Relaxed structures from a DFT study of these cases:
- a 2-atom Rh cluster on bare RuO2(110)
- a single Rh adatom on bare RuO2(110)
- a 3-atom Rh cluster on bare RuO2(110)
- a 4-atom Rh cluster on bare RuO2(110)
- a 5-atom Rh cluster on bare RuO2(110)
- a 6-atom Rh cluster on bare RuO2(110)

They can include metastable forms and reference structures, such as a clean host or a free molecule. Learned potentials proposed many of the starting structures, and made any amorphous part.

A slab (O72Rh2Ru36, net moment 2.6 μB), relaxed in PBEsol with the first 36 atoms held:
110
Lattice="11.253 0 0 -4.1649 10.4539 0 0 0 27.3" pbc="T T F"
O 0 0 2
O 8.684 1.742 2
O 6.114 3.484 2
O 3.544 5.227 2
O 0.975 6.969 2
O -1.595 8.711 2
O 2.367 0.725 3.229
Ru 4.342 0.871 3.229
Ru 9.968 0.871 3.229
O 6.316 1.017 3.229
O -0.202 2.467 3.229
Ru 1.772 2.613 3.229
Ru 7.399 2.613 3.229
O 3.747 2.759 3.229
O 8.481 4.21 3.229
Ru -0.797 4.356 3.229
Ru 4.829 4.356 3.229
O 1.177 4.502 3.229
O 5.912 5.952 3.229
Ru 2.259 6.098 3.229
Ru 7.886 6.098 3.229
O -1.393 6.244 3.229
O 3.342 7.694 3.229
Ru -0.31 7.84 3.229
Ru 5.316 7.84 3.229
O 7.291 7.986 3.229
O 0.772 9.437 3.229
Ru -2.88 9.582 3.229
Ru 2.747 9.582 3.229
O 4.721 9.728 3.229
O 0 0 4.457
O 8.684 1.742 4.457
O 6.114 3.484 4.457
O 3.544 5.227 4.457
O 0.975 6.969 4.457
O -1.595 8.711 4.457
O 4.351 0.86 5.105
O 1.778 2.615 5.102
O -0.803 4.354 5.102
O 7.877 6.109 5.105
O 5.315 7.841 5.11
O 2.748 9.582 5.11
Ru 3.06 1.742 6.305
Ru 0.487 3.484 6.297
Ru 9.167 5.227 6.305
Ru 6.599 6.971 6.313
Ru 4.031 8.711 6.322
Ru 1.464 10.451 6.313
Ru 11.251 0 6.402
O 1.967 0.137 6.374
O 6.712 1.607 6.377
Ru 8.681 1.746 6.399
O -0.603 1.879 6.372
O 4.148 3.345 6.377
Ru 6.114 3.484 6.414
O 8.08 3.624 6.376
O 1.578 5.089 6.372
Ru 3.547 5.222 6.399
O 5.516 5.362 6.377
O -0.992 6.832 6.373
Ru 0.977 6.969 6.402
O 2.946 7.104 6.378
O 7.689 8.576 6.369
Ru -1.595 8.711 6.398
O 0.374 8.847 6.369
O 5.117 10.319 6.378
O 4.341 0.867 7.527
O 1.769 2.59 7.509
O -0.794 4.379 7.509
O 7.886 6.102 7.527
O 5.314 7.844 7.539
O 2.749 9.579 7.539
O 8.672 1.755 8.327
O 3.556 5.214 8.327
O 0.978 7.002 8.332
O -1.595 8.711 8.319
O 7.085 10.42 8.332
O 6.114 3.484 8.352
Ru 4.379 0.858 9.397
O -0.173 2.469 9.425
Ru 1.823 2.556 9.401
Ru -0.849 4.413 9.401
O 1.147 4.5 9.425
Ru 7.848 6.111 9.397
Ru 5.32 7.84 9.409
Ru 2.743 9.582 9.408
O 3.768 2.705 9.541
O 8.459 4.264 9.541
O 2.414 0.74 9.569
Ru 9.927 0.82 9.58
O 6.337 0.99 9.587
Ru 7.432 2.625 9.64
Ru 4.796 4.344 9.641
O 5.891 5.979 9.586
Ru 2.301 6.149 9.58
O -1.439 6.229 9.569
O 3.371 7.72 9.555
Ru -0.319 7.844 9.616
O 7.269 7.97 9.561
O 0.793 9.453 9.561
Ru -2.871 9.578 9.616
O 4.692 9.703 9.555
O 0.011 -0.001 10.683
O 6.114 3.484 10.662
O 0.964 6.97 10.683
O -1.595 8.712 10.725
O 8.773 1.852 10.876
O 3.457 5.118 10.877
Rh -0.561 2.757 11.285
Rh 1.539 4.214 11.284

A slab (O72Rh2Ru36, net moment 7.3 μB), relaxed in PBEsol with the first 36 atoms held:
110
Lattice="11.253 0 0 -4.1649 10.4539 0 0 0 27.3" pbc="T T F"
O 0 0 2
O 8.684 1.742 2
O 6.114 3.484 2
O 3.544 5.227 2
O 0.975 6.969 2
O -1.595 8.711 2
O 2.367 0.725 3.229
Ru 4.342 0.871 3.229
Ru 9.968 0.871 3.229
O 6.316 1.017 3.229
O -0.202 2.467 3.229
Ru 1.772 2.613 3.229
Ru 7.399 2.613 3.229
O 3.747 2.759 3.229
O 8.481 4.21 3.229
Ru -0.797 4.356 3.229
Ru 4.829 4.356 3.229
O 1.177 4.502 3.229
O 5.912 5.952 3.229
Ru 2.259 6.098 3.229
Ru 7.886 6.098 3.229
O -1.393 6.244 3.229
O 3.342 7.694 3.229
Ru -0.31 7.84 3.229
Ru 5.316 7.84 3.229
O 7.291 7.986 3.229
O 0.772 9.437 3.229
Ru -2.88 9.582 3.229
Ru 2.747 9.582 3.229
O 4.721 9.728 3.229
O 0 0 4.457
O 8.684 1.742 4.457
O 6.114 3.484 4.457
O 3.544 5.227 4.457
O 0.975 6.969 4.457
O -1.595 8.711 4.457
O 4.342 0.871 5.108
O 1.772 2.614 5.108
O -0.797 4.356 5.108
O 7.886 6.097 5.108
O 5.316 7.841 5.108
O 2.747 9.582 5.108
Ru 5.628 0 6.314
Ru 3.057 1.743 6.313
Ru 0.487 3.486 6.314
Ru -2.082 5.225 6.314
Ru 6.601 6.968 6.313
Ru 4.03 8.711 6.314
O 1.969 0.138 6.373
O 6.717 1.605 6.376
Ru 8.686 1.74 6.402
O -0.6 1.878 6.373
O 4.146 3.348 6.369
Ru 6.114 3.485 6.399
O 8.083 3.619 6.376
O 1.575 5.092 6.376
Ru 3.544 5.227 6.399
O 5.512 5.363 6.37
O -0.994 6.833 6.373
Ru 0.972 6.971 6.403
O 2.941 7.106 6.376
O 7.689 8.573 6.373
Ru -1.596 8.712 6.395
O 0.372 8.848 6.373
O 5.121 10.316 6.373
Ru -4.164 10.453 6.395
O 4.343 0.871 7.527
O 1.772 2.615 7.527
O -0.798 4.356 7.531
O 7.886 6.097 7.527
O 5.315 7.84 7.527
O 2.747 9.582 7.531
O 11.237 0.01 8.323
O 8.676 1.747 8.339
O 6.112 3.485 8.319
O 3.546 5.225 8.319
O 0.981 6.964 8.339
O -1.579 8.7 8.322
Ru 4.34 0.869 9.392
Ru 1.771 2.61 9.393
Ru -0.798 4.356 9.397
Ru 7.887 6.1 9.393
Ru 5.318 7.842 9.393
Ru 2.746 9.582 9.397
O 2.382 0.747 9.509
O -0.193 2.488 9.547
O 3.728 2.731 9.55
O 5.93 5.979 9.55
O -1.403 6.223 9.548
O 7.275 7.963 9.511
O 0.787 9.453 9.547
Ru -2.88 9.581 9.54
O 4.705 9.712 9.549
Ru 9.938 0.891 9.602
O 6.293 0.991 9.557
Ru 7.385 2.623 9.625
O 8.497 4.24 9.556
Ru 4.829 4.355 9.62
O 1.161 4.47 9.558
Ru 2.273 6.088 9.625
O 3.365 7.72 9.556
Ru -0.281 7.82 9.602
O 8.664 1.756 10.7
O 6.108 3.488 10.714
O 3.55 5.223 10.714
O 0.995 6.956 10.699
O -1.611 8.723 10.797
O -4.148 10.443 10.794
Rh -2.875 9.595 12.003
Rh -2.898 9.653 14.195

A slab (O72Rh2Ru36, net moment 9.1 μB), relaxed in r2SCAN+rVV10 with the first 36 atoms held:
110
Lattice="11.253 0 0 -4.1649 10.4539 0 0 0 27.3" pbc="T T F"
O 0 0 2
O 8.684 1.742 2
O 6.114 3.484 2
O 3.544 5.227 2
O 0.975 6.969 2
O -1.595 8.711 2
O 2.367 0.725 3.229
Ru 4.342 0.871 3.229
Ru 9.968 0.871 3.229
O 6.316 1.017 3.229
O -0.202 2.467 3.229
Ru 1.772 2.613 3.229
Ru 7.399 2.613 3.229
O 3.747 2.759 3.229
O 8.481 4.21 3.229
Ru -0.797 4.356 3.229
Ru 4.829 4.356 3.229
O 1.177 4.502 3.229
O 5.912 5.952 3.229
Ru 2.259 6.098 3.229
Ru 7.886 6.098 3.229
O -1.393 6.244 3.229
O 3.342 7.694 3.229
Ru -0.31 7.84 3.229
Ru 5.316 7.84 3.229
O 7.291 7.986 3.229
O 0.772 9.437 3.229
Ru -2.88 9.582 3.229
Ru 2.747 9.582 3.229
O 4.721 9.728 3.229
O 0 0 4.457
O 8.684 1.742 4.457
O 6.114 3.484 4.457
O 3.544 5.227 4.457
O 0.975 6.969 4.457
O -1.595 8.711 4.457
O 4.336 0.875 5.108
O 1.773 2.613 5.106
O -0.795 4.354 5.106
O 7.892 6.094 5.102
O 5.327 7.832 5.093
O 2.738 9.588 5.099
Ru 5.624 0.002 6.33
Ru 3.059 1.741 6.338
Ru 0.49 3.483 6.332
Ru -2.079 5.225 6.337
Ru 6.606 6.966 6.317
Ru 4.03 8.712 6.306
Ru 11.249 0.003 6.414
O 1.972 0.147 6.385
O 6.708 1.6 6.395
Ru 8.686 1.741 6.421
O -0.593 1.89 6.375
O 4.137 3.341 6.385
Ru 6.11 3.489 6.414
O 8.088 3.63 6.392
O 1.569 5.079 6.375
Ru 3.54 5.229 6.415
O 5.514 5.377 6.372
O -1 6.824 6.392
Ru 0.976 6.967 6.422
O 2.948 7.117 6.372
O 7.678 8.568 6.372
Ru -1.601 8.713 6.414
O 0.375 8.857 6.395
O 5.112 10.308 6.372
O 5.317 7.84 7.54
O 2.765 9.57 7.539
O 4.335 0.876 7.584
O 1.77 2.615 7.588
O -0.795 4.354 7.578
O 7.888 6.097 7.573
O -0.008 0.02 8.347
O 6.094 3.533 8.342
O 3.522 5.227 8.347
O -1.647 8.712 8.342
O 8.714 1.744 8.351
O 0.984 6.94 8.351
Ru 1.75 2.629 9.447
Ru -0.783 4.346 9.435
Ru 7.879 6.103 9.431
Ru 5.339 7.825 9.392
Ru 2.798 9.548 9.422
Ru 4.297 0.901 9.475
O 6.297 1.037 9.469
O 0.746 9.447 9.469
Ru 7.414 2.697 9.566
O 8.506 4.241 9.603
O 5.922 5.97 9.623
O -1.413 6.209 9.604
O 3.394 7.705 9.576
Ru -0.382 7.795 9.566
O 7.277 7.97 9.623
O 4.731 9.676 9.576
O 2.353 0.764 9.666
Ru 9.959 0.847 9.685
O -0.204 2.484 9.681
O 3.704 2.759 9.666
Ru 4.799 4.374 9.686
O 1.16 4.497 9.681
Ru 2.278 6.115 9.685
Ru -2.909 9.603 9.687
O 8.633 1.654 10.848
O 6.082 3.525 10.764
O 3.549 5.266 10.828
O 1.038 7.048 10.848
O -1.644 8.726 10.765
O 7.053 10.435 10.828
Rh 6.748 0.768 11.328
Rh 1.163 9.126 11.327

A slab (O72Rh2Ru36, net moment 4.7 μB), relaxed in RPBE with the first 36 atoms held:
110
Lattice="11.253 0 0 -4.1649 10.4539 0 0 0 27.3" pbc="T T F"
O 0 0 2
O 8.684 1.742 2
O 6.114 3.484 2
O 3.544 5.227 2
O 0.975 6.969 2
O -1.595 8.711 2
O 2.367 0.725 3.229
Ru 4.342 0.871 3.229
Ru 9.968 0.871 3.229
O 6.316 1.017 3.229
O -0.202 2.467 3.229
Ru 1.772 2.613 3.229
Ru 7.399 2.613 3.229
O 3.747 2.759 3.229
O 8.481 4.21 3.229
Ru -0.797 4.356 3.229
Ru 4.829 4.356 3.229
O 1.177 4.502 3.229
O 5.912 5.952 3.229
Ru 2.259 6.098 3.229
Ru 7.886 6.098 3.229
O -1.393 6.244 3.229
O 3.342 7.694 3.229
Ru -0.31 7.84 3.229
Ru 5.316 7.84 3.229
O 7.291 7.986 3.229
O 0.772 9.437 3.229
Ru -2.88 9.582 3.229
Ru 2.747 9.582 3.229
O 4.721 9.728 3.229
O 0 0 4.457
O 8.684 1.742 4.457
O 6.114 3.484 4.457
O 3.544 5.227 4.457
O 0.975 6.969 4.457
O -1.595 8.711 4.457
O -0.793 4.353 5.147
O 7.888 6.096 5.145
O 5.328 7.832 5.138
O 2.737 9.589 5.144
O 4.336 0.875 5.15
O 1.774 2.612 5.15
Ru 5.621 0.003 6.393
O 6.71 1.602 6.442
Ru 3.06 1.74 6.406
O -0.594 1.883 6.433
Ru 0.492 3.481 6.389
O 8.087 3.625 6.441
O 1.575 5.082 6.433
Ru -2.08 5.225 6.394
O 5.511 5.365 6.447
O -0.996 6.826 6.441
Ru 6.604 6.967 6.382
O 2.949 7.111 6.431
O 7.688 8.575 6.447
Ru 4.028 8.714 6.375
O 0.374 8.854 6.442
O 5.117 10.309 6.431
Ru 11.249 0.002 6.487
O 1.968 0.137 6.459
Ru 8.686 1.739 6.46
O 4.145 3.348 6.459
Ru 6.117 3.485 6.479
Ru 3.54 5.23 6.487
Ru 0.979 6.968 6.46
Ru -1.594 8.708 6.48
O 5.311 7.844 7.626
O 4.336 0.875 7.672
O 1.769 2.616 7.672
O -0.795 4.354 7.657
O 7.892 6.094 7.656
O 2.757 9.575 7.653
O 8.696 1.74 8.419
O 0.981 6.958 8.419
O -0.005 0.021 8.458
O 6.112 3.509 8.456
O 3.523 5.224 8.458
O -1.618 8.704 8.456
Ru -0.789 4.35 9.547
Ru 5.329 7.832 9.514
Ru 4.301 0.899 9.614
Ru 1.737 2.637 9.579
Ru 7.884 6.099 9.561
Ru 2.788 9.554 9.592
O 6.29 1.03 9.676
O 8.514 4.242 9.726
O 5.927 5.974 9.704
O -1.41 6.201 9.726
O 3.377 7.709 9.716
O 7.276 7.963 9.705
O 0.75 9.456 9.676
O 4.721 9.69 9.716
O 2.355 0.771 9.761
Ru 9.897 0.898 9.824
O -0.222 2.495 9.784
Ru 7.458 2.661 9.753
O 3.699 2.754 9.761
Ru 4.813 4.362 9.776
O 1.143 4.51 9.784
Ru 2.208 6.154 9.824
Ru -0.332 7.768 9.753
Ru -2.892 9.595 9.777
O 11.214 0.007 10.864
O 6.119 3.519 10.894
O 3.523 5.261 10.864
O -1.625 8.694 10.895
O 8.658 1.69 11.182
O 1.013 7.011 11.182
Rh 6.766 0.774 11.562
Rh 1.164 9.107 11.561

A slab (O72Rh2Ru36, net moment 10.9 μB), relaxed in r2SCAN+rVV10 with the first 36 atoms held:
110
Lattice="11.253 0 0 -4.1649 10.4539 0 0 0 27.3" pbc="T T F"
O 0 0 2
O 8.684 1.742 2
O 6.114 3.484 2
O 3.544 5.227 2
O 0.975 6.969 2
O -1.595 8.711 2
O 2.367 0.725 3.229
Ru 4.342 0.871 3.229
Ru 9.968 0.871 3.229
O 6.316 1.017 3.229
O -0.202 2.467 3.229
Ru 1.772 2.613 3.229
Ru 7.399 2.613 3.229
O 3.747 2.759 3.229
O 8.481 4.21 3.229
Ru -0.797 4.356 3.229
Ru 4.829 4.356 3.229
O 1.177 4.502 3.229
O 5.912 5.952 3.229
Ru 2.259 6.098 3.229
Ru 7.886 6.098 3.229
O -1.393 6.244 3.229
O 3.342 7.694 3.229
Ru -0.31 7.84 3.229
Ru 5.316 7.84 3.229
O 7.291 7.986 3.229
O 0.772 9.437 3.229
Ru -2.88 9.582 3.229
Ru 2.747 9.582 3.229
O 4.721 9.728 3.229
O 0 0 4.457
O 8.684 1.742 4.457
O 6.114 3.484 4.457
O 3.544 5.227 4.457
O 0.975 6.969 4.457
O -1.595 8.711 4.457
O 4.341 0.868 5.101
O 1.77 2.612 5.101
O -0.797 4.356 5.102
O 7.888 6.099 5.101
O 5.317 7.843 5.101
O 2.747 9.582 5.102
Ru 5.627 -0.001 6.328
Ru 3.057 1.742 6.325
Ru 0.487 3.484 6.327
Ru -2.082 5.227 6.327
Ru 6.602 6.97 6.326
Ru 4.031 8.712 6.327
Ru 0.001 -0.001 6.417
O 1.975 0.146 6.381
O 6.707 1.597 6.383
Ru 8.685 1.741 6.422
O -0.596 1.888 6.383
O 4.139 3.337 6.371
Ru 6.113 3.485 6.415
O 8.086 3.631 6.383
O 1.572 5.08 6.383
Ru 3.546 5.226 6.415
O 5.52 5.374 6.371
O -0.999 6.823 6.383
Ru 0.974 6.97 6.422
O 2.951 7.114 6.383
O 7.683 8.565 6.381
Ru -1.595 8.712 6.417
O 0.379 8.856 6.383
O 5.114 10.309 6.383
O 4.342 0.872 7.563
O 1.773 2.613 7.563
O -0.797 4.356 7.568
O 7.885 6.098 7.564
O 5.317 7.839 7.564
O 2.747 9.582 7.568
O 11.244 0.006 8.337
O 6.101 3.493 8.342
O 3.558 5.218 8.342
O -1.586 8.705 8.337
O 8.668 1.753 8.358
O 0.99 6.958 8.358
Ru 4.34 0.865 9.416
Ru 1.767 2.609 9.416
Ru -0.797 4.356 9.422
Ru 7.891 6.102 9.416
Ru 5.318 7.846 9.416
Ru 2.747 9.582 9.422
O 2.374 0.735 9.563
Ru 9.933 0.895 9.624
O 6.293 0.999 9.623
O -0.2 2.479 9.604
O 3.728 2.732 9.623
O 8.489 4.238 9.623
O 1.169 4.473 9.623
O 5.93 5.979 9.623
O -1.395 6.233 9.604
O 3.365 7.712 9.623
Ru -0.274 7.816 9.623
O 7.284 7.976 9.564
O 0.782 9.443 9.603
Ru -2.88 9.582 9.573
O 4.711 9.722 9.604
Ru 7.373 2.631 9.677
Ru 4.829 4.355 9.679
Ru 2.286 6.08 9.677
O 8.64 1.772 10.763
O 6.094 3.498 10.813
O 3.565 5.213 10.813
O 1.018 6.94 10.763
O -1.616 8.726 10.866
O -4.144 10.44 10.864
Rh -2.876 9.592 12.074
Rh -2.896 9.636 14.26

A slab (O72Rh2Ru36, net moment 4.7 μB), relaxed in RPBE with the first 36 atoms held:
110
Lattice="11.253 0 0 -4.1649 10.4539 0 0 0 27.3" pbc="T T F"
O 0 0 2
O 8.684 1.742 2
O 6.114 3.484 2
O 3.544 5.227 2
O 0.975 6.969 2
O -1.595 8.711 2
O 2.367 0.725 3.229
Ru 4.342 0.871 3.229
Ru 9.968 0.871 3.229
O 6.316 1.017 3.229
O -0.202 2.467 3.229
Ru 1.772 2.613 3.229
Ru 7.399 2.613 3.229
O 3.747 2.759 3.229
O 8.481 4.21 3.229
Ru -0.797 4.356 3.229
Ru 4.829 4.356 3.229
O 1.177 4.502 3.229
O 5.912 5.952 3.229
Ru 2.259 6.098 3.229
Ru 7.886 6.098 3.229
O -1.393 6.244 3.229
O 3.342 7.694 3.229
Ru -0.31 7.84 3.229
Ru 5.316 7.84 3.229
O 7.291 7.986 3.229
O 0.772 9.437 3.229
Ru -2.88 9.582 3.229
Ru 2.747 9.582 3.229
O 4.721 9.728 3.229
O 0 0 4.457
O 8.684 1.742 4.457
O 6.114 3.484 4.457
O 3.544 5.227 4.457
O 0.975 6.969 4.457
O -1.595 8.711 4.457
O 4.342 0.87 5.146
O 1.772 2.614 5.146
O -0.797 4.356 5.145
O 7.887 6.098 5.146
O 5.316 7.841 5.146
O 2.747 9.582 5.145
Ru 5.628 0 6.39
O 1.972 0.141 6.445
O 6.715 1.602 6.446
Ru 3.058 1.743 6.388
O -0.598 1.881 6.446
O 4.143 3.344 6.441
Ru 0.487 3.486 6.39
O 8.085 3.623 6.447
O 1.573 5.088 6.447
Ru -2.082 5.226 6.39
O 5.515 5.367 6.441
O -0.997 6.83 6.445
Ru 6.601 6.969 6.389
O 2.944 7.109 6.447
O 7.687 8.57 6.445
Ru 4.031 8.711 6.39
O 0.374 8.852 6.445
O 5.12 10.313 6.446
Ru 0.002 -0.001 6.474
Ru 8.686 1.74 6.478
Ru 6.114 3.485 6.476
Ru 3.545 5.227 6.476
Ru 0.972 6.971 6.478
Ru -1.596 8.712 6.474
O 4.343 0.871 7.65
O 1.772 2.614 7.65
O -0.797 4.356 7.654
O 7.886 6.097 7.651
O 5.316 7.84 7.651
O 2.747 9.582 7.653
O 11.247 0.004 8.446
O 6.11 3.487 8.441
O 3.548 5.224 8.441
O -1.588 8.707 8.446
O 8.68 1.744 8.459
O 0.978 6.967 8.46
Ru 4.339 0.868 9.545
Ru 1.77 2.61 9.545
Ru -0.797 4.356 9.549
Ru 7.888 6.101 9.545
Ru 5.319 7.843 9.546
Ru 2.747 9.582 9.549
O 2.38 0.743 9.69
O 6.294 0.993 9.734
O -0.195 2.483 9.723
O 3.729 2.732 9.731
O 8.495 4.239 9.733
O 1.164 4.472 9.734
O 5.93 5.978 9.73
O -1.4 6.228 9.723
O 3.365 7.718 9.734
O 7.278 7.968 9.691
O 0.784 9.45 9.723
Ru -2.88 9.582 9.73
O 4.71 9.715 9.723
Ru 9.933 0.895 9.778
Ru 7.379 2.627 9.806
Ru 4.829 4.355 9.804
Ru 2.28 6.084 9.806
Ru -0.275 7.817 9.778
O 8.656 1.761 10.911
O 6.102 3.492 10.944
O 3.556 5.219 10.943
O 1.002 6.951 10.91
O -1.608 8.72 11.012
O -4.152 10.445 11.01
Rh -2.879 9.588 12.283
Rh -2.898 9.617 14.528

A slab (O72Rh3Ru36, net moment 2.5 μB), relaxed in PBEsol with the first 36 atoms held:
111
Lattice="11.253 0 0 -4.1649 10.4539 0 0 0 27.3" pbc="T T F"
O 0 0 2
O 8.684 1.742 2
O 6.114 3.484 2
O 3.544 5.227 2
O 0.975 6.969 2
O -1.595 8.711 2
O 2.367 0.725 3.229
Ru 4.342 0.871 3.229
Ru 9.968 0.871 3.229
O 6.316 1.017 3.229
O -0.202 2.467 3.229
Ru 1.772 2.613 3.229
Ru 7.399 2.613 3.229
O 3.747 2.759 3.229
O 8.481 4.21 3.229
Ru -0.797 4.356 3.229
Ru 4.829 4.356 3.229
O 1.177 4.502 3.229
O 5.912 5.952 3.229
Ru 2.259 6.098 3.229
Ru 7.886 6.098 3.229
O -1.393 6.244 3.229
O 3.342 7.694 3.229
Ru -0.31 7.84 3.229
Ru 5.316 7.84 3.229
O 7.291 7.986 3.229
O 0.772 9.437 3.229
Ru -2.88 9.582 3.229
Ru 2.747 9.582 3.229
O 4.721 9.728 3.229
O 0 0 4.457
O 8.684 1.742 4.457
O 6.114 3.484 4.457
O 3.544 5.227 4.457
O 0.975 6.969 4.457
O -1.595 8.711 4.457
O 4.343 0.879 5.11
O 1.782 2.616 5.109
O -0.78 4.356 5.103
O 7.891 6.107 5.108
O 5.319 7.852 5.11
O 2.741 9.593 5.107
Ru 5.625 0.006 6.314
Ru 3.062 1.747 6.326
Ru 0.497 3.484 6.31
Ru -2.078 5.232 6.305
Ru 6.604 6.981 6.316
Ru 4.034 8.713 6.314
Ru 0 0.009 6.397
O 1.97 0.145 6.366
O 6.72 1.608 6.383
Ru 8.685 1.751 6.412
O -0.602 1.887 6.364
O 4.154 3.351 6.382
Ru 6.124 3.491 6.393
O 8.089 3.629 6.355
O 1.58 5.095 6.377
Ru 3.551 5.229 6.396
O 5.519 5.372 6.364
O -0.993 6.838 6.38
Ru 0.979 6.975 6.396
O 2.948 7.107 6.361
O 7.69 8.582 6.376
Ru -1.592 8.719 6.395
O 0.378 8.854 6.356
O 5.119 10.323 6.388
O 4.339 0.873 7.549
O 1.782 2.613 7.548
O -0.795 4.35 7.512
O 7.891 6.065 7.532
O 5.278 7.82 7.532
O 2.739 9.582 7.528
O -0.004 0.069 8.321
O 6.144 3.52 8.317
O 3.54 5.241 8.323
O 1.029 7.006 8.321
O -1.527 8.756 8.317
O 8.692 1.807 8.352
O 7.319 8.033 9.168
Ru 4.35 0.887 9.416
Ru 1.79 2.623 9.42
Ru -0.752 4.364 9.371
Ru 2.739 9.64 9.394
O 1.19 4.495 9.549
O -1.341 6.231 9.476
Ru 7.967 6.166 9.453
Ru 5.336 7.911 9.472
Ru -2.878 9.604 9.537
O 4.677 9.768 9.504
O 2.38 0.753 9.614
Ru 9.958 0.89 9.618
O 6.296 1.059 9.594
O -0.156 2.493 9.612
O 3.746 2.738 9.568
Ru 4.82 4.326 9.576
O 8.557 4.28 9.591
O 5.922 6.013 9.557
Ru 2.29 6.142 9.611
O 3.384 7.778 9.623
Ru -0.273 7.858 9.595
O 0.79 9.487 9.611
Ru 7.406 2.708 9.654
O 8.678 1.775 10.679
O 3.551 5.234 10.672
O 0.981 6.962 10.702
O -1.696 8.55 10.774
O 6.965 10.198 10.822
O 6.201 3.678 10.923
Rh 6.431 5.701 11.406
Rh 6.236 8.539 11.646
Rh 8.305 7.334 11.675

A slab (O72Rh3Ru36, net moment 3.2 μB), relaxed in PBEsol with the first 36 atoms held:
111
Lattice="11.253 0 0 -4.1649 10.4539 0 0 0 27.3" pbc="T T F"
O 0 0 2
O 8.684 1.742 2
O 6.114 3.484 2
O 3.544 5.227 2
O 0.975 6.969 2
O -1.595 8.711 2
O 2.367 0.725 3.229
Ru 4.342 0.871 3.229
Ru 9.968 0.871 3.229
O 6.316 1.017 3.229
O -0.202 2.467 3.229
Ru 1.772 2.613 3.229
Ru 7.399 2.613 3.229
O 3.747 2.759 3.229
O 8.481 4.21 3.229
Ru -0.797 4.356 3.229
Ru 4.829 4.356 3.229
O 1.177 4.502 3.229
O 5.912 5.952 3.229
Ru 2.259 6.098 3.229
Ru 7.886 6.098 3.229
O -1.393 6.244 3.229
O 3.342 7.694 3.229
Ru -0.31 7.84 3.229
Ru 5.316 7.84 3.229
O 7.291 7.986 3.229
O 0.772 9.437 3.229
Ru -2.88 9.582 3.229
Ru 2.747 9.582 3.229
O 4.721 9.728 3.229
O 0 0 4.457
O 8.684 1.742 4.457
O 6.114 3.484 4.457
O 3.544 5.227 4.457
O 0.975 6.969 4.457
O -1.595 8.711 4.457
O 4.338 0.871 5.107
O 1.772 2.613 5.11
O -0.793 4.354 5.107
O 7.889 6.1 5.109
O 5.316 7.84 5.112
O 2.743 9.58 5.109
Ru 5.624 0.001 6.31
Ru 3.056 1.743 6.318
Ru 0.489 3.483 6.318
Ru -2.079 5.225 6.31
Ru 6.598 6.972 6.32
Ru 4.034 8.707 6.32
Ru 11.25 0 6.399
O 1.965 0.14 6.375
O 6.715 1.606 6.37
Ru 8.684 1.741 6.396
O -0.601 1.879 6.373
O 4.146 3.347 6.372
Ru 6.113 3.485 6.396
O 8.082 3.62 6.371
O 1.579 5.086 6.374
Ru 3.547 5.226 6.398
O 5.513 5.367 6.377
O -0.994 6.834 6.373
Ru 0.975 6.964 6.394
O 2.945 7.105 6.379
O 7.688 8.575 6.379
Ru -1.595 8.716 6.394
O 0.374 8.846 6.372
O 5.119 10.313 6.377
O 4.336 0.872 7.536
O 1.772 2.613 7.541
O -0.791 4.355 7.535
O 7.893 6.094 7.516
O 2.74 9.586 7.516
O 5.316 7.841 7.562
O 11.245 0.001 8.326
O 8.676 1.752 8.319
O 6.12 3.472 8.319
O 3.552 5.224 8.325
O 0.95 6.952 8.324
O -1.571 8.728 8.324
Ru 4.335 0.892 9.403
Ru 1.772 2.613 9.404
Ru -0.791 4.332 9.402
Ru 7.904 6.066 9.384
Ru 2.729 9.611 9.383
O 6.283 1.012 9.539
O 8.514 4.211 9.538
O 5.963 5.952 9.525
O 3.309 7.738 9.507
Ru 5.316 7.838 9.51
O 7.326 7.939 9.51
O 4.669 9.726 9.532
O 2.383 0.76 9.575
Ru 9.951 0.856 9.608
O -0.178 2.469 9.568
Ru 7.398 2.612 9.602
O 3.722 2.756 9.57
Ru 4.845 4.371 9.607
O 1.161 4.466 9.573
Ru 2.231 6.069 9.58
O -1.401 6.202 9.562
Ru -0.31 7.84 9.612
O 0.781 9.477 9.56
Ru -2.85 9.611 9.579
O 8.677 1.742 10.679
O 6.119 3.484 10.677
O 0.959 6.975 10.699
O -1.578 8.704 10.701
O 3.595 5.236 10.874
O 7.039 10.448 10.871
Rh 3.879 7.09 11.428
Rh 6.772 8.584 11.417
Rh 5.379 7.748 13.039
